Relaxed surfaces of InSn2Cl5 (I4/mcm)

Miller indices refer to the conventional cell with roughly a = 8.0 Å, c = 14.0 Å. A slab's termination, or an adsorbate's site, needn't be the most stable one. Unless it was free, the lattice is the bulk crystal's, which may come from another functional.

A (001) slab (20 Cl, 4 In and 8 Sn atoms), relaxed in r2SCAN+rVV10:
32
Lattice="7.9498 0 0 0 7.9498 0 0 0 28.0261" pbc="T T F"
In 0 0 7.541
Cl 5.381 1.279 8.696
Cl 1.279 2.569 8.696
Cl 6.671 5.381 8.696
Cl 2.569 6.671 8.696
Cl 3.975 3.975 10.525
Cl 0 0 10.616
Sn 2.623 1.397 10.574
Sn 6.553 2.623 10.574
Sn 1.397 5.327 10.574
Sn 5.327 6.553 10.574
Cl 5.294 1.337 12.451
Cl 1.337 2.656 12.451
Cl 6.613 5.294 12.451
Cl 2.656 6.613 12.451
In 0 0 14.026
In 3.975 3.975 14.001
Cl 2.638 1.319 15.575
Cl 6.631 2.638 15.575
Cl 1.319 5.312 15.575
Cl 5.312 6.631 15.575
Cl 3.975 3.975 17.41
Cl 0 0 17.501
Sn 5.372 1.352 17.453
Sn 1.352 2.578 17.453
Sn 6.598 5.372 17.453
Sn 2.578 6.598 17.453
Cl 2.696 1.406 19.33
Cl 6.544 2.696 19.33
Cl 1.406 5.254 19.33
Cl 5.254 6.544 19.33
In 3.975 3.975 20.485

A (001) slab (20 Cl, 4 In and 8 Sn atoms), relaxed in r2SCAN+rVV10 with the first 16 atoms held:
32
Lattice="7.9498 0 0 0 7.9498 0 0 0 26.4762" pbc="T T F"
Cl 0 0 10.592
Sn 5.357 1.383 10.592
Sn 1.383 2.592 10.592
Cl 3.975 3.975 10.592
Sn 6.567 5.357 10.592
Sn 2.592 6.567 10.592
Cl 2.661 1.314 12.463
Cl 6.636 2.661 12.463
Cl 1.314 5.289 12.463
Cl 5.289 6.636 12.463
In 0 0 14.013
In 3.975 3.975 14.013
Cl 5.289 1.314 15.563
Cl 1.314 2.661 15.563
Cl 6.636 5.289 15.563
Cl 2.661 6.636 15.563
In 0 0 7.559
In 3.975 3.975 7.559
Cl 2.607 1.368 8.525
Cl 6.582 2.607 8.525
Cl 1.368 5.343 8.525
Cl 5.343 6.582 8.525
Cl 0 0 17.244
Cl 3.975 3.975 17.244
Sn 2.6 1.375 17.597
Sn 6.575 2.6 17.597
Sn 1.375 5.35 17.597
Sn 5.35 6.575 17.597
Cl 5.254 1.279 19.283
Cl 1.279 2.696 19.283
Cl 6.671 5.254 19.283
Cl 2.696 6.671 19.283

A (101) slab (40 Cl, 8 In and 16 Sn atoms), relaxed in r2SCAN+rVV10:
64
Lattice="8.8559 0 0 -1.7195 14.2081 0 0 0 28.0885" pbc="T T F"
Cl 8.722 0.089 7.085
Cl 0.209 5.712 7.344
Cl 3.851 12.507 7.296
Sn 0.419 2.477 8.125
Cl 1.557 9.69 8.439
Sn 4.097 9.96 8.42
Cl 6.777 2.66 8.508
Cl 3.174 4.365 9.128
Sn 5.397 13.599 9.057
In 5.961 5.667 9.188
Cl 6.774 11.408 9.192
In 0.738 12.693 9.175
Sn 1.527 6.345 9.337
Cl 0.748 1.127 10.32
Cl 4.321 8.18 10.532
Cl 0.006 4.537 10.641
Cl 3.572 11.447 10.558
Cl 4.351 0.709 10.86
Cl -0.926 7.838 10.868
Sn 1.956 9.392 11.706
Sn 7.037 2.269 11.826
Cl 5.615 4.6 11.895
Cl 0.359 11.694 11.916
In 2.658 3.149 12.23
In 6.259 10.25 12.292
Cl 5.6 13.556 12.649
Cl 2.025 6.451 12.73
Sn -0.562 6.185 12.834
Sn 2.997 13.467 12.968
Cl -0.34 3.091 13.788
Cl 3.221 10.174 13.825
Cl 5.311 1.771 13.982
Cl -0.023 8.917 14.106
Cl 2.067 0.515 14.264
Cl 5.627 7.597 14.301
Sn 0.571 11.429 15.121
Sn 5.849 4.504 15.254
Cl 3.263 4.238 15.358
Cl 6.824 11.34 15.439
In 7.885 0.439 15.797
In 2.629 7.54 15.859
Cl -0.327 6.088 16.193
Cl 3.209 13.203 16.172
Sn 7.107 8.42 16.263
Sn 3.332 1.297 16.382
Cl 6.213 2.85 17.22
Cl 0.937 9.98 17.229
Cl 5.282 6.152 17.448
Cl -0.004 13.45 17.53
Cl 0.966 2.508 17.556
Cl 4.54 9.562 17.769
Sn 3.76 4.343 18.752
In 8.183 5.021 18.9
In 2.83 12.204 18.914
Cl 5.65 13.489 18.896
Cl 2.114 6.323 18.961
Sn 7.027 11.298 19.031
Cl 3.731 0.998 19.65
Cl 7.367 8.028 19.581
Sn 1.191 0.728 19.668
Sn 4.869 8.211 19.964
Cl 5.078 4.976 20.744
Cl -0.283 12.39 20.792
Cl 5.422 10.6 21.004

A (103) slab (60 Cl, 12 In and 24 Sn atoms), relaxed in r2SCAN+rVV10 with the first 38 atoms held:
96
Lattice="14.3118 0 0 4.4159 15.2741 0 0 0 26.2104" pbc="T T F"
In 9.324 1.442 11.127
Cl 12.647 1.849 11.147
Cl 6.73 3.559 11.107
In 11.532 9.079 11.127
Cl 14.855 9.486 11.147
Cl 8.938 11.196 11.107
Sn 1.496 1.007 11.428
Sn 3.704 8.644 11.428
Cl 12.628 5.992 11.817
Cl 14.836 13.629 11.817
Cl 15.376 3.83 12.116
Cl 17.584 11.467 12.116
Cl 3.811 1.668 12.415
Cl 6.019 9.305 12.415
Sn 14.944 6.654 12.804
Sn 17.152 14.291 12.804
Cl 9.709 4.101 13.125
Cl 3.793 5.811 13.085
In 7.116 6.218 13.105
Cl 11.917 11.738 13.125
Cl 6.001 13.448 13.085
In 9.324 13.855 13.105
Sn 12.832 3.126 13.406
Sn 15.04 10.763 13.406
Cl 7.483 0.607 13.796
Cl 9.691 8.244 13.796
Cl 10.96 0.969 14.094
Cl 13.168 8.606 14.094
Cl 14.437 1.331 14.393
Cl 16.645 8.968 14.393
Sn 11.296 6.449 14.783
Sn 13.504 14.086 14.783
In 2.7 3.357 15.084
Cl 6.023 3.764 15.103
Cl 14.418 5.474 15.064
In 4.908 10.994 15.084
Cl 8.231 11.401 15.103
Cl 16.626 13.111 15.064
Cl 4.665 0.082 7.091
Cl 6.922 7.563 7.077
In 6.213 14.787 7.498
Cl 4.842 3.953 7.905
Cl 7.045 11.699 7.87
Sn 10.178 6.396 7.983
Sn 12.377 13.996 8.015
Cl 7.573 1.966 8.112
Cl 9.779 9.608 8.062
Cl 12.47 7.205 8.579
Cl 14.677 14.787 8.555
Sn 7.173 4.547 8.785
Sn 9.449 12.042 8.763
Cl 10.586 4.104 9.043
Cl 1.975 2.096 9.103
Sn 7.128 8.882 9.121
Cl 12.789 11.706 9.074
Sn 5.144 1.422 9.193
Cl 4.254 9.781 9.179
In 13.575 4.477 9.331
In 15.789 12.019 9.33
Cl 4.167 13.931 9.815
Cl 1.926 6.364 9.888
Cl 7.592 14.298 10.138
Cl 5.467 6.636 10.193
Cl 9.091 7.011 10.26
Cl 11.328 14.637 10.297
Sn 3.6 4.638 10.785
Sn 5.848 12.165 10.829
Sn 9.24 3.01 15.427
Sn 11.369 10.566 15.38
Cl 3.643 0.313 15.913
Cl 5.859 7.943 15.949
Cl 8.731 5.692 16.015
Cl 11.027 13.306 16.074
Cl 11.578 3.569 16.329
Cl 13.73 11.171 16.389
In 12.808 0.571 16.877
In 15.006 8.101 16.883
Sn 6.231 1.109 17.018
Cl 11.43 7.704 17.031
Sn 8.527 8.481 17.089
Cl 5.248 13.905 17.137
Cl 13.684 15.261 17.109
Cl 3.053 6.264 17.164
Sn 6.18 4.836 17.427
Sn 8.246 12.389 17.446
Cl 3.089 9.891 17.635
Cl 0.906 2.244 17.652
Cl 4.47 2.865 18.103
Cl 6.662 10.51 18.145
Sn 2.414 0.331 18.196
Sn 4.612 8.001 18.224
Cl 7.84 3.095 18.305
Cl 10.092 10.811 18.341
In 12.451 12.979 18.709
Cl 7.999 7.257 19.134
Cl 10.335 14.994 19.12

A (102) slab (40 Cl, 8 In and 16 Sn atoms), relaxed in r2SCAN+rVV10 with the first 28 atoms held:
64
Lattice="7.9498 0 0 0 20.9787 0 0 0 23.9233" pbc="T T F"
Cl 6.636 5.26 10.104
Cl 1.314 15.75 10.104
Cl 2.661 0.225 10.347
Cl 5.289 10.715 10.347
In 0 2.232 10.665
Cl 3.975 7.477 10.665
In 0 12.721 10.665
Cl 3.975 17.966 10.665
Cl 2.661 4.239 10.983
Cl 5.289 14.728 10.983
Cl 1.314 9.693 11.227
Cl 6.636 20.183 11.227
Sn 1.383 6.429 11.567
Sn 6.567 16.918 11.567
Sn 5.357 5.512 12.356
Sn 2.592 16.001 12.356
Cl 5.289 2.248 12.697
Cl 2.661 12.737 12.697
Cl 6.636 7.702 12.941
Cl 1.314 18.192 12.941
Cl 0 4.464 13.258
In 3.975 9.709 13.258
Cl 0 14.954 13.258
In 3.975 20.198 13.258
Cl 1.314 1.226 13.576
Cl 6.636 11.716 13.576
Cl 2.661 6.681 13.82
Cl 5.289 17.17 13.82
Cl 5.327 8.041 7.442
Cl 2.623 18.53 7.442
Sn 2.998 1.055 7.852
Sn 4.952 11.544 7.852
Cl 1.542 3.073 7.962
Cl 6.407 13.562 7.962
Cl 0.027 10.333 8.066
Cl 7.923 20.822 8.066
In 3.904 5.11 8.338
In 4.046 15.599 8.338
Cl 1.264 7.138 8.43
Cl 6.686 17.627 8.43
Cl 5.055 2.27 8.743
Cl 2.895 12.76 8.743
Sn 2.345 9.424 8.921
Sn 5.605 19.913 8.921
Sn 6.661 8.35 9.508
Sn 1.288 18.839 9.508
Sn 2.687 3.591 14.415
Sn 5.263 14.081 14.415
Sn 6.32 2.517 15.002
Sn 1.63 13.006 15.002
Cl 1.08 9.671 15.181
Cl 6.87 20.16 15.181
Cl 5.239 4.803 15.493
Cl 2.711 15.293 15.493
In 7.879 6.832 15.585
In 0.071 17.321 15.585
Cl 4.002 1.608 15.857
Cl 3.948 12.098 15.857
Cl 5.517 8.868 15.961
Cl 2.433 19.358 15.961
Sn 0.977 0.397 16.071
Sn 6.973 10.886 16.071
Cl 1.352 3.9 16.481
Cl 6.598 14.39 16.481

A (114) slab (40 Cl, 8 In and 16 Sn atoms), relaxed in r2SCAN+rVV10 with the first 26 atoms held:
64
Lattice="11.2427 0 0 5.6214 13.1616 0 0 0 26.0308" pbc="T T F"
Sn 8.432 0.731 11.109
Cl 6.574 9.788 11.417
Cl 10.29 9.788 11.417
Cl 0 0 11.554
Cl 5.621 0 11.554
In 5.621 6.581 11.554
In 11.243 6.581 11.554
Cl 6.574 3.374 11.691
Cl 10.29 3.374 11.691
Sn 8.432 12.431 11.999
Cl 14.053 8.201 12.383
Cl 2.811 1.787 12.657
Sn 4.766 10.761 13.015
Sn 12.098 10.761 13.015
Cl 8.432 6.573 13.373
Cl 8.432 0.159 13.648
Sn 8.432 9.09 14.032
Cl 4.669 4.986 14.339
Cl 12.196 4.986 14.339
In 5.621 1.779 14.477
In 11.243 1.779 14.477
Cl 5.621 8.36 14.477
Cl 11.243 8.36 14.477
Cl 6.574 11.734 14.614
Cl 10.29 11.734 14.614
Sn 14.053 7.629 14.922
Cl 2.7 2.815 7.447
Sn 9.585 7.409 7.627
Cl 8.544 9.658 8.023
Sn 3.307 5.984 8.156
Cl 6.668 1.382 8.503
Cl 10.394 1.444 8.462
Cl 11.204 4.734 8.548
Cl 5.632 4.782 8.477
Cl 11.777 8.176 8.596
In 11.082 11.259 8.837
In 5.662 11.003 8.893
Cl 4.446 8.096 8.986
Cl 8.368 12.916 9.432
Sn 1.35 2.445 9.546
Sn 9.009 3.711 9.482
Cl 8.586 6.613 9.849
Sn 4.909 2.577 9.856
Cl 14.058 11.383 10.397
Cl 2.858 5.176 10.517
Cl 8.385 3.184 15.514
Cl 14.049 10.138 15.634
Cl 2.657 1.746 16.182
Sn 6.334 5.783 16.175
Sn 2.233 4.649 16.549
Sn 9.893 5.914 16.485
Cl 8.496 8.605 16.599
Cl 6.797 0.263 17.045
In 11.202 10.518 17.137
In 5.782 10.262 17.193
Cl 10.708 0.183 17.435
Cl 11.282 3.626 17.483
Cl 4.575 6.977 17.528
Cl 5.611 3.578 17.554
Cl 12.091 6.915 17.568
Sn 7.936 2.376 17.874
Cl 8.32 11.863 18.007
Sn 1.658 0.95 18.404
Cl 8.543 5.545 18.584

A (211) slab (80 Cl, 16 In and 32 Sn atoms), relaxed in r2SCAN+rVV10 with the first 46 atoms held:
128
Lattice="14.3118 0 0 2.288 17.5634 0 0 0 28.1042" pbc="T T F"
Cl 13.791 3.325 11.846
Cl 14.935 12.107 11.846
Cl 8.627 0.4 11.876
Cl 9.771 9.182 11.876
Cl 4.955 2.104 12.234
Cl 6.099 10.886 12.234
Cl 12.104 0.288 12.332
Cl 13.248 9.069 12.332
Cl 6.084 7.253 12.43
Cl 7.228 16.034 12.43
Cl 1.269 0.175 12.788
Cl 11.56 6.032 12.817
Cl 2.413 8.957 12.788
Cl 12.704 14.813 12.817
In 14.884 6.19 13.192
In 16.028 14.972 13.192
Cl 7.874 4.103 13.371
Cl 9.018 12.884 13.371
Sn 8.4 6.65 13.454
Sn 9.544 15.432 13.454
Sn 13.976 1.843 13.977
Sn 15.12 10.625 13.977
Cl 2.208 3.311 14.052
Sn 4.752 4.779 14.127
Cl 3.352 12.092 14.052
Sn 5.896 13.56 14.127
Cl 10.853 2.519 14.733
Sn 11.472 8.753 14.651
Cl 11.997 11.301 14.733
Sn 12.616 17.535 14.651
In 3.844 0.431 14.912
In 4.988 9.213 14.912
Cl 7.167 0.59 15.287
Cl 3.147 6.446 15.317
Cl 8.311 9.372 15.287
Cl 4.291 15.228 15.317
Cl 13.787 8.151 15.675
Cl 14.931 16.932 15.675
Cl 6.624 6.334 15.773
Cl 7.768 15.116 15.773
Cl 13.772 4.517 15.871
Cl 14.916 13.299 15.871
Cl 10.101 6.222 16.229
Cl 11.245 15.003 16.229
Cl 4.937 3.296 16.258
Cl 6.081 12.078 16.258
Cl 0.027 0.162 7.123
Sn 2.239 1.435 7.214
Cl 2.045 9.611 7.307
Sn 4.537 9.233 7.648
Sn 10.421 14.282 7.919
Cl 10.894 16.747 7.941
Sn 9.362 5.507 7.971
Cl 9.827 8.004 7.975
Cl 6.225 6.029 8.219
Cl 0.946 3.248 8.404
Cl 7.062 14.72 8.385
In 3.938 14.809 8.427
In 2.7 5.835 8.462
Cl 5.006 11.558 8.666
Cl 4.367 3.035 8.91
Cl 12.797 9.963 8.948
Cl 12.667 13.717 8.852
Cl 11.64 4.97 8.962
Cl 11.388 1.159 9.056
Cl 2.7 0.003 9.282
Cl 7.935 2.925 9.287
Cl 8.966 11.672 9.271
Sn 13.739 0.677 9.82
Cl 14.596 6.977 9.78
In 6.337 0.329 9.916
Cl 4.013 8.397 9.915
In 7.617 9.026 9.932
Sn 15.058 9.51 9.873
Cl 15.587 15.675 9.916
Sn 6.237 4.551 10.317
Cl 8.821 6.036 10.548
Sn 7.469 13.365 10.503
Cl 9.844 14.758 10.52
Sn 11.551 7.5 10.593
Sn 12.689 16.342 10.583
Sn 2.683 2.598 11.11
Cl 3.065 5.231 11.244
Cl 4.264 13.972 11.193
Sn 3.763 11.339 11.293
In 10.49 3.185 11.51
In 11.699 11.964 11.512
In 8.173 3.439 16.593
In 9.382 12.218 16.594
Sn 1.797 4.065 16.811
Cl 1.296 1.432 16.912
Cl 2.495 10.173 16.86
Sn 2.877 12.805 16.995
Sn 8.32 7.903 17.511
Sn 9.47 16.625 17.521
Cl 10.028 0.645 17.584
Sn 12.402 2.038 17.601
Cl 11.051 9.367 17.556
Sn 13.634 10.852 17.788
Sn 4.814 5.894 18.231
In 12.255 6.378 18.172
Cl 1.547 7.006 18.189
In 13.535 15.074 18.188
Cl 6.572 17.292 18.189
Cl 5.276 8.427 18.324
Sn 6.132 14.726 18.284
Cl 10.906 3.732 18.833
Cl 11.936 12.479 18.818
Cl 2.86 15.4 18.822
Cl 8.484 14.244 19.049
Cl 8.232 10.434 19.142
Cl 7.075 5.44 19.156
Cl 15.505 12.368 19.195
Cl 7.205 1.687 19.252
Cl 0.554 3.845 19.438
In 2.86 9.568 19.643
In 1.622 0.594 19.678
Cl 12.809 0.683 19.72
Cl 4.613 12.155 19.7
Cl 13.647 9.374 19.886
Cl 10.045 7.399 20.129
Sn 10.51 9.896 20.133
Sn 9.451 1.121 20.186
Cl 11.265 16.22 20.163
Sn 1.022 6.17 20.457
Cl 3.515 5.792 20.797
Sn 3.321 13.968 20.89
Cl 5.533 15.241 20.982

A (110) slab (20 Cl, 4 In and 8 Sn atoms), relaxed in r2SCAN+rVV10 with the first 12 atoms held:
32
Lattice="8.8559 0 0 -1.7195 8.6874 0 0 0 25.5827" pbc="T T F"
Sn 5.352 6.516 10.836
Cl 3.23 0.984 10.934
Cl 0.338 3.36 10.934
Cl 6.805 0.452 12.791
Sn 0.543 0.661 12.791
Sn 3.025 3.683 12.791
Cl 5.619 3.892 12.791
Cl 2.727 6.268 12.791
Cl -0.878 6.763 12.791
Cl 3.23 0.984 14.649
Cl 0.338 3.36 14.649
Sn 5.352 6.516 14.747
Cl 4.315 2.356 7.296
Cl 1.474 4.69 7.296
Sn 4 4.869 7.36
Sn 1.725 2.1 9.144
Cl 6.727 5.269 9.054
Cl 3.862 7.622 9.054
In 6.08 1.948 10.038
Cl 3.53 4.297 9.958
In 0.73 6.342 10.038
Cl 0.002 0.003 10.061
In 6.344 2.396 15.544
Cl 3.566 4.341 15.521
In 1.118 6.689 15.544
Cl 0.038 0.046 15.625
Sn 1.843 2.244 16.439
Cl 6.843 5.409 16.529
Cl 3.977 7.763 16.529
Sn 6.705 8.162 18.222
Cl 8.11 1.987 18.286
Cl 0.375 8.341 18.286

A (213) slab (40 Cl, 8 In and 16 Sn atoms), relaxed in r2SCAN+rVV10 with the first 20 atoms held:
64
Lattice="8.8559 0 0 3.5682 17.4145 0 0 0 26.4699" pbc="T T F"
Cl 8.856 5.444 11.588
Cl 3.23 12.056 12.275
In 6.212 16.873 12.289
Sn 7.072 0.287 12.503
Cl 2.051 8.053 12.727
Cl 0.841 2.242 12.751
Cl 5.626 6.121 12.779
Sn 8.313 8.001 12.929
Cl 8.856 10.887 12.99
Sn 9.399 13.774 13.051
Cl 4.446 2.118 13.23
Cl 3.23 15.654 13.202
Cl 6.805 13.722 13.254
Sn 7.072 4.074 13.478
In 2.644 4.902 13.691
Cl 5.626 9.719 13.705
Cl 8.856 16.331 14.392
Cl 8.518 5.528 15.079
In 2.644 10.346 15.093
Sn 7.072 11.174 15.307
Sn 3.347 9.888 6.891
Cl 0.619 1.82 7.283
Cl 3.162 15.283 7.412
Cl 9.882 9.512 7.599
Sn 5.407 17.229 8.039
Cl 9.234 5.409 8.108
Cl 4.203 8.152 8.46
Cl 3.593 11.721 8.732
In 6.215 5.56 9.655
Sn 1.634 6.866 9.697
Cl 3.123 1.288 9.772
Sn 3.068 14.642 9.809
Cl 5.65 14.534 9.949
Cl 9.152 12.603 10.015
Sn 0.78 2.91 10.125
Cl 3.591 17.347 10.139
Cl 3.149 4.849 10.362
Cl 7.879 8.6 10.503
Cl 6.815 2.894 10.568
Sn 10.637 10.647 10.592
In 6.182 11.745 10.986
Cl 9.204 16.214 10.99
Cl 9.73 13.101 15.583
Cl 7.375 1.536 15.677
Cl 5.702 17.107 15.656
Sn 4.566 1.341 15.774
Cl 5.276 4.44 15.892
Sn 5.709 7.362 15.857
Cl 4.494 12.954 16.036
Cl 3.191 7.187 16.146
Cl 8.608 9.17 16.193
In 11.557 15.91 16.177
Sn 7.082 15.071 16.498
Cl 2.171 3.172 16.616
Cl 5.344 9.772 17.24
In 7.937 3.701 17.522
Cl 8.601 16.536 17.852
Sn 3.716 4.608 18.046
Cl 6.307 6.611 18.33
Cl 7.284 12.351 18.424
Sn 4.787 12.67 18.532
Cl 5.262 15.166 18.624
Cl 5.082 2.656 18.778
In 7.635 9.167 18.892

A (111) slab (50 Cl, 10 In and 20 Sn atoms), relaxed in r2SCAN+rVV10 with the first 28 atoms held:
80
Lattice="11.2427 0 0 -5.6214 14.7956 0 0 0 27.9246" pbc="T T F"
Cl 2.811 12.702 11.533
Cl 0.953 9.129 12.073
Cl 4.669 9.129 12.073
Sn -2.811 14.471 12.154
Cl 8.432 4.961 12.37
In 0 3.165 12.662
In 5.621 3.165 12.662
Cl 8.432 1.369 12.955
Sn 2.811 6.655 13.171
Cl -0.953 11.996 13.251
Cl 6.574 11.996 13.251
Cl -2.811 8.423 13.792
Cl 0 6.33 13.962
Cl 5.621 6.33 13.962
Sn 0.855 13.728 13.962
Sn 4.766 13.728 13.962
Cl 2.811 4.237 14.133
Cl 0.953 0.663 14.673
Cl 4.669 0.663 14.673
Sn 8.432 6.005 14.754
Cl 2.811 11.291 14.97
In 0 9.495 15.262
In 5.621 9.495 15.262
Cl 2.811 7.699 15.555
Sn -2.811 12.985 15.771
Cl -0.953 3.531 15.851
Cl 6.574 3.531 15.851
Cl 2.811 14.753 16.392
Cl 2.92 6.831 7.22
In 5.443 5.533 7.812
Sn -2.801 8.698 8.108
Cl 0.924 14.127 8.1
Cl 4.654 14.182 8.102
Cl 2.801 10.517 8.558
Cl 5.771 8.403 8.698
Cl -0.006 8.385 8.769
Sn 4.823 0.923 8.9
Sn 0.74 1.005 8.915
Cl 8.45 6.328 8.923
Sn 2.655 8.069 9.392
Cl 6.641 2.674 9.534
Cl 10.173 2.69 9.582
Cl -2.801 13.539 9.695
In 0.383 11.495 10.136
In 5.171 11.533 10.094
Sn 8.427 0.574 10.412
Cl -2.796 9.784 10.366
Cl 4.741 5.621 10.6
Cl 1.018 5.585 10.716
Cl 2.812 2.101 11.18
Cl 5.552 0.008 11.325
Sn -0.783 7.324 11.282
Cl -5.56 14.792 11.321
Sn 6.52 7.47 11.373
Sn 4.723 5.189 16.551
Sn 0.783 5.336 16.643
Cl -0.062 12.664 16.604
Cl 5.691 12.652 16.599
Cl -2.812 10.559 16.745
Cl -1.018 7.075 17.209
Cl 6.502 7.039 17.324
Sn 2.816 12.086 17.513
Cl 2.796 2.876 17.558
In 6.072 1.127 17.831
In -0.383 1.165 17.789
Cl -2.82 13.917 18.229
Cl 1.07 9.97 18.343
Cl 4.602 9.985 18.391
Sn 8.588 4.591 18.533
Cl 2.793 6.332 19.002
Sn -0.74 11.655 19.009
Sn 6.42 11.737 19.024
Cl 0.006 4.275 19.156
Cl 5.471 4.257 19.226
Cl 8.442 2.143 19.367
Sn 2.801 3.962 19.816
Cl 0.967 13.273 19.823
Cl 4.697 13.328 19.824
In 5.8 7.127 20.112
Cl 8.322 5.829 20.705

A (112) slab (30 Cl, 6 In and 12 Sn atoms), relaxed in r2SCAN+rVV10 with the first 19 atoms held:
48
Lattice="8.8559 0 0 0 11.2427 0 0 0 27.0483" pbc="T T F"
Cl 3.23 0.953 11.191
Cl 3.23 4.669 11.191
Sn 0.543 2.811 11.514
Cl 6.805 2.811 11.723
Cl 0 0 12.175
Cl 0 5.621 12.175
Cl 2.051 8.432 12.626
Sn 8.313 8.432 12.836
Cl 5.626 6.574 13.159
Cl 5.626 10.29 13.159
Cl 0.841 2.811 14.099
In 2.644 0 14.347
Sn 7.072 0.855 14.347
Sn 7.072 4.766 14.347
In 2.644 5.621 14.347
Cl 4.446 2.811 14.594
Cl 8.518 6.574 15.535
Cl 8.518 10.29 15.535
Sn 5.831 8.432 15.857
Sn 3.957 8.432 7.269
Cl 1.443 8.432 7.407
Cl 3.491 5.695 7.836
Cl 3.491 11.169 7.836
Cl 5.586 2.811 8.588
Cl 0.209 0.942 8.839
Cl 0.209 4.68 8.839
Sn 3.174 2.811 9.049
Cl 4.365 8.432 9.747
Sn 1.734 6.489 9.769
Sn 1.734 10.375 9.769
In 6.255 0.053 10.107
In 6.255 5.568 10.107
Cl 7.973 8.432 10.254
Cl 3.251 8.432 16.117
Cl 5.265 5.704 16.528
Cl 5.265 11.161 16.528
Cl 7.314 2.811 17.048
Sn 4.773 2.811 17.431
Cl 2.071 0.836 17.551
Cl 2.071 4.786 17.551
Cl 6.215 8.432 18.445
In 8.284 6.023 18.545
In 8.284 10.841 18.545
Sn 3.643 6.456 18.611
Sn 3.643 10.408 18.611
Cl 0.922 8.432 18.818
Cl 4.936 1.028 19.752
Cl 4.936 4.594 19.752

A (100) slab (30 Cl, 6 In and 12 Sn atoms), relaxed in r2SCAN+rVV10 with the first 16 atoms held:
48
Lattice="7.9498 0 0 0 13.6861 0 0 0 24.951" pbc="T T F"
Cl 3.975 0 11.145
In 3.975 3.422 11.145
Cl 3.975 6.843 11.145
In 3.975 10.265 11.145
Sn 6.567 0 12.527
Cl 1.314 1.872 12.459
Cl 6.636 4.971 12.459
Sn 1.383 6.843 12.527
Cl 6.636 8.715 12.459
Cl 1.314 11.814 12.459
Sn 2.592 0 13.737
Sn 5.357 6.843 13.737
Cl 5.289 1.872 13.806
Cl 2.661 4.971 13.806
Cl 2.661 8.715 13.806
Cl 5.289 11.814 13.806
Cl 7.813 0 7.2
Cl 0.137 6.843 7.2
In 0 3.422 7.603
In 0 10.265 7.603
Cl 2.674 1.915 8.421
Cl 5.276 4.928 8.421
Cl 5.276 8.758 8.421
Cl 2.674 11.771 8.421
Sn 5.506 0 8.481
Sn 2.444 6.843 8.481
Sn 1.461 0 9.618
Sn 6.488 6.843 9.618
Cl 6.633 1.897 9.839
Cl 1.317 4.946 9.839
Cl 1.317 8.74 9.839
Cl 6.633 11.789 9.839
Cl 7.922 0 15.138
Cl 0.028 6.843 15.138
In 0 3.422 15.256
In 0 10.265 15.256
Sn 5.441 0 16.444
Sn 2.509 6.843 16.444
Cl 2.569 1.811 16.495
Cl 5.381 5.032 16.495
Cl 5.381 8.654 16.495
Cl 2.569 11.875 16.495
Sn 1.212 0 17.69
Cl 6.706 1.801 17.749
Cl 1.244 5.042 17.749
Sn 6.738 6.843 17.69
Cl 1.244 8.644 17.749
Cl 6.706 11.886 17.749

A (301) slab (50 Cl, 10 In and 20 Sn atoms), relaxed in r2SCAN+rVV10 with the first 36 atoms held:
80
Lattice="7.9498 0 0 -3.9749 20.9104 0 0 0 29.0158" pbc="T T F"
In 3.975 2.604 11.723
Cl -1.314 11.093 12.029
Cl -2.661 18.068 12.006
Sn 1.383 12.944 12.317
Cl 3.975 5.963 12.373
Sn 2.592 19.892 12.43
Cl 1.314 0.832 12.718
Cl -1.314 14.768 12.74
In 3.975 9.322 13.024
Cl 6.636 3.875 13.307
Cl 1.314 17.811 13.329
Sn -1.383 19.662 13.618
Sn 1.383 5.7 13.731
Cl 3.975 12.681 13.674
Cl 5.289 0.576 14.041
Cl -1.314 7.55 14.019
In 3.975 16.04 14.324
Cl 2.661 3.619 14.63
Cl 1.314 10.594 14.608
Sn 5.357 5.47 14.918
Sn -1.383 12.418 15.031
Cl 3.975 19.399 14.975
Cl 2.661 7.294 15.342
Cl 1.314 14.269 15.32
In 0 1.848 15.625
Cl 5.289 10.338 15.931
Cl -1.314 17.312 15.909
Sn 2.592 12.188 16.219
Cl 0 5.207 16.276
Sn 1.383 19.136 16.332
Cl 2.661 0.077 16.62
Cl -2.661 14.013 16.643
In 0 8.566 16.926
Cl 5.289 3.12 17.21
Cl 2.661 17.056 17.232
Sn -2.592 18.906 17.52
Cl 3.917 20.865 7.222
Cl -1.088 18.768 8.059
In 0.142 3.032 8.227
Sn 1.546 20.593 8.444
Cl 0.115 6.708 8.507
Cl 2.653 1.59 8.837
Cl 5.184 4.616 9.297
Sn -2.541 20.269 9.442
Cl 2.591 18.509 9.458
In 0.095 10.079 9.575
Sn 2.453 6.456 9.776
Cl -0.086 13.388 9.825
Cl 5.235 8.367 10.054
Cl 6.658 1.323 10.176
In 0.196 16.86 10.563
Sn 6.501 6.251 10.73
Cl 1.336 4.353 10.787
Cl 2.615 11.268 10.768
Sn -2.41 13.241 11.017
Cl 0.052 20.146 11.159
Cl 1.315 8.035 11.508
Cl 2.647 15.03 11.483
Sn 2.601 5.064 17.49
Cl -0.031 11.909 17.606
Cl 2.667 20.724 17.965
Cl 5.348 6.647 18.129
In 0.022 15.229 18.351
Cl 1.468 2.925 18.491
Cl 2.547 9.858 18.564
Sn 6.818 4.687 18.734
Sn 5.407 11.673 18.86
Cl 0.038 18.699 18.909
Cl 1.206 6.436 19.171
In 3.788 1.071 19.28
Cl 2.536 13.437 19.295
Cl -1.285 9.651 19.79
Cl -2.521 16.674 19.961
Sn 1.168 11.404 20.082
Sn 2.568 18.44 20.17
Cl -1.265 13.195 20.481
Cl -2.505 20.297 20.498
Cl 1.218 16.468 21.14
Sn -1.122 18.252 21.394
Cl 1.382 20.016 21.757
